Relaxed structures: Cmcm TiSi2(001) on P-3m1 SrZn2As2(10-11)

3 cells of TiSi2(001) on 2 of SrZn2As2(10-11), with [3-10] along [2-1-1-3]; the film is strained by −1.7% and −2.8% in the plane and +1.4% along its normal. The learned potential PET-MAD placed the film on the substrate, for up to three pairs of terminations. DFT then relaxed up to 6 Å on each side of the interface, with the rest of the substrate held and the rest of the film rigid, and the same atoms of each slab alone.

The interface (28 As, 42 Si, 14 Sr, 21 Ti and 28 Zn atoms), relaxed in r2SCAN+rVV10:
133
Lattice="2.1011 8.1093 0 -8.4045 0 0 0 0 48" pbc="T T F"
Zn -4.206 2.88 7.167
Zn -0.003 2.88 7.167
As -6.308 4.111 7.321
As -2.105 4.111 7.321
Sr -4.211 6.382 7.504
Sr -0.009 6.382 7.504
As -4.211 0.538 7.702
As -0.008 0.538 7.702
Zn -6.309 1.651 8.625
Zn -2.107 1.651 8.625
Zn -6.302 4.517 9.84
Zn -2.1 4.517 9.84
As -4.205 5.735 10.577
As -0.003 5.735 10.577
Sr -6.309 8.035 10.81
Sr -2.107 8.035 10.81
As -6.307 2.232 11.045
As -2.104 2.232 11.045
Zn -4.202 3.435 11.759
Zn 0 3.435 11.759
Zn -4.202 6.194 13.089
Zn 0 6.194 13.089
As -6.303 7.382 13.85
As -2.101 7.382 13.85
Sr -6.303 1.577 14.05
Sr -2.101 1.577 14.05
As -4.202 3.88 14.251
As 0 3.88 14.251
Zn -6.303 5.069 15.012
Zn -2.101 5.069 15.012
Zn -6.303 7.827 16.341
Zn -2.101 7.827 16.341
As -6.303 0.906 17.102
As -2.101 0.906 17.102
Sr -4.202 3.21 17.303
Sr 0 3.21 17.303
As -6.303 5.514 17.503
As -2.101 5.514 17.503
Zn -4.202 6.702 18.264
Zn 0 6.702 18.264
Zn -6.303 1.351 19.594
Zn -2.101 1.351 19.594
As -4.202 2.539 20.355
As 0 2.539 20.355
Sr -6.303 4.843 20.555
Sr -2.101 4.843 20.555
As -4.202 7.147 20.755
As 0 7.147 20.755
Zn -4.202 0.226 21.516
Zn 0 0.226 21.516
Zn -4.202 2.984 22.846
Zn 0 2.984 22.846
As -2.092 4.221 23.545
As -6.309 4.182 23.585
Sr -4.206 6.502 23.781
Sr 0.009 6.487 23.859
As -4.194 0.669 24.008
As -0.003 0.677 24.036
Zn -6.295 1.861 24.672
Zn -2.104 1.911 24.662
Zn -2.127 4.726 26.015
Zn -6.282 4.774 26.038
As -4.198 5.956 26.804
As 0.003 5.837 27.018
Sr -4.205 0.096 27.124
As -2.164 2.409 27.096
As -6.245 2.448 27.154
Sr -0.012 0.105 27.262
Zn -0.007 3.471 27.69
Zn -4.189 3.782 27.966
Ti -6.229 2.593 29.836
Ti -0.007 5.451 29.848
Si -0.604 2.788 29.94
Si -5.696 5.292 29.938
Si -2.685 5.554 29.903
Si -4.602 8.025 29.935
Si -3.588 2.449 30.029
Si 0.468 8.009 30.084
Ti -2.058 8.051 30.306
Si 0.672 3.698 31.728
Si -4.767 3.823 31.731
Si 1.555 6.536 31.731
Si -5.744 0.988 31.829
Ti 0.01 1.021 31.767
Ti -2.101 3.712 31.792
Si -1.464 6.268 31.84
Si -2.61 1.156 31.883
Ti -4.211 6.384 31.857
Si -6.931 0.002 33.624
Si -3.673 2.536 33.612
Ti -6.276 2.669 33.643
Si -0.572 2.727 33.584
Si -5.752 5.211 33.593
Si -2.713 5.384 33.636
Ti 0.051 5.353 33.645
Si 0.57 7.907 33.614
Ti -2.062 8.062 33.612
Si -5.678 0.941 35.423
Ti -0.019 0.994 35.423
Si -2.628 1.143 35.42
Si 0.626 3.644 35.423
Ti -2.12 3.697 35.423
Si -4.729 3.846 35.42
Si -1.475 6.347 35.423
Ti -4.221 6.4 35.423
Si 1.574 6.549 35.42
Si -3.653 2.512 37.197
Ti -6.258 2.662 37.184
Si -0.616 2.694 37.198
Si -5.755 5.215 37.197
Si -2.717 5.397 37.198
Ti 0.046 5.365 37.184
Si 0.549 7.918 37.197
Si -4.818 8.1 37.198
Ti -2.055 8.068 37.184
Si -5.69 0.937 38.989
Ti -0.006 1.002 38.985
Si -2.627 1.141 39.028
Si 0.613 3.64 38.989
Ti -2.107 3.705 38.985
Si -4.729 3.844 39.028
Si -1.488 6.343 38.989
Ti -4.208 6.408 38.985
Si 1.575 6.547 39.028
Ti -6.266 2.657 40.725
Ti 0.037 5.36 40.725
Ti -2.064 8.063 40.725
Si -3.621 2.539 40.778
Si -5.722 5.242 40.778
Si 0.581 7.946 40.778
Si -6.802 0.072 40.902
Si -0.499 2.775 40.902
Si -2.6 5.478 40.902

The strained slab of Cmcm TiSi2(001) alone (42 Si and 21 Ti atoms), relaxed in r2SCAN+rVV10:
63
Lattice="2.1011 8.1093 0 -8.4045 0 0 0 0 24" pbc="T T F"
Si -6.815 0.105 6.499
Si -0.512 2.809 6.499
Si -2.613 5.511 6.499
Si -3.646 2.564 6.593
Si -5.747 5.267 6.593
Si 0.556 7.97 6.593
Ti -6.275 2.689 6.656
Ti 0.029 5.392 6.656
Ti -2.072 8.095 6.656
Si -2.63 1.18 8.343
Si -4.731 3.884 8.343
Si 1.572 6.587 8.343
Si -5.697 0.972 8.396
Ti 0 1.046 8.402
Ti -2.101 3.749 8.402
Si 0.606 3.675 8.396
Si -1.495 6.378 8.396
Ti -4.203 6.452 8.402
Si -6.917 0.033 10.204
Si -3.651 2.555 10.179
Ti -6.268 2.694 10.203
Si -0.614 2.736 10.204
Si -5.753 5.258 10.179
Si -2.715 5.439 10.204
Ti 0.035 5.397 10.203
Si 0.551 7.961 10.179
Ti -2.066 8.1 10.203
Si -5.683 0.977 12.003
Ti -0.024 1.031 12.003
Si -2.634 1.179 12.001
Ti -2.125 3.734 12.003
Si 0.62 3.68 12.003
Si -4.735 3.882 12.001
Ti -4.226 6.437 12.003
Si -1.481 6.383 12.003
Si 1.569 6.585 12.001
Si -6.925 0.028 13.779
Si -3.659 2.549 13.777
Ti -6.263 2.698 13.765
Si -0.622 2.731 13.779
Si -5.76 5.252 13.777
Si -2.723 5.434 13.779
Ti 0.04 5.402 13.765
Si 0.543 7.955 13.777
Ti -2.061 8.105 13.765
Si -5.696 0.974 15.57
Ti -0.012 1.038 15.566
Si -2.633 1.177 15.609
Ti -2.113 3.741 15.566
Si 0.608 3.677 15.57
Si -4.734 3.88 15.609
Ti -4.214 6.444 15.566
Si -1.493 6.38 15.57
Si 1.569 6.583 15.609
Ti -6.271 2.694 17.306
Ti 0.032 5.397 17.306
Ti -2.069 8.1 17.306
Si -3.626 2.576 17.358
Si -5.727 5.279 17.358
Si 0.576 7.982 17.358
Si -6.808 0.109 17.482
Si -0.504 2.812 17.482
Si -2.605 5.515 17.482
